Relaxed surfaces of Nb2O3Br4 (C2)

Miller indices refer to the conventional cell with roughly a = 16.1 Å, b = 3.9 Å, c = 7.2 Å, beta = 96.8°. A slab's termination, or an adsorbate's site, needn't be the most stable one. Unless it was free, the lattice is the bulk crystal's, which may come from another functional.

A (100) slab (8 Br, 4 Nb and 6 O atoms), relaxed in r2SCAN+rVV10:
18
Lattice="3.8652 0 0 0 6.9422 0 0 0 29.235" pbc="T T F"
Br 3.845 2.276 7.39
Br 3.821 5.843 8.979
O 1.947 1.306 9.744
Nb 0.158 1.504 9.701
O 0.008 3.162 10.591
O 1.945 5.021 11.442
Nb 0.156 4.82 11.478
Br 3.821 0.483 12.195
Br 3.842 4.041 13.79
Br 1.909 0.391 15.445
Br 1.889 3.949 17.04
O 0.012 6.353 17.793
Nb 2.088 6.554 17.757
O 1.941 1.27 18.644
Nb 2.09 2.928 19.534
O 0.014 3.126 19.491
Br 1.888 5.531 20.256
Br 1.913 2.156 21.845

A (100) slab (12 Br, 6 Nb and 9 O atoms), relaxed in r2SCAN+rVV10 with the first 11 atoms held:
27
Lattice="3.8652 0 0 0 6.9422 0 0 0 37.2828" pbc="T T F"
Br 3.842 4.037 13.797
Br 1.909 0.395 15.438
Br 1.889 3.95 17.038
Nb 2.09 6.557 17.749
O 0.013 6.357 17.786
O 1.942 1.271 18.641
Nb 2.09 2.927 19.534
O 0.013 3.127 19.497
Br 1.889 5.534 20.245
Br 1.909 2.146 21.845
Br 3.842 5.447 23.486
Br 3.846 2.269 7.394
Br 3.821 5.84 8.987
Nb 0.158 1.501 9.707
O 1.947 1.304 9.75
O 0.008 3.159 10.596
O 1.945 5.017 11.449
Nb 0.156 4.816 11.485
Br 3.821 0.48 12.201
Br 3.821 2.062 25.082
O 1.945 4.467 25.833
Nb 0.156 4.667 25.798
O 0.008 6.324 26.687
O 1.947 1.237 27.533
Nb 0.158 1.04 27.576
Br 3.821 3.644 28.296
Br 3.846 0.272 29.889
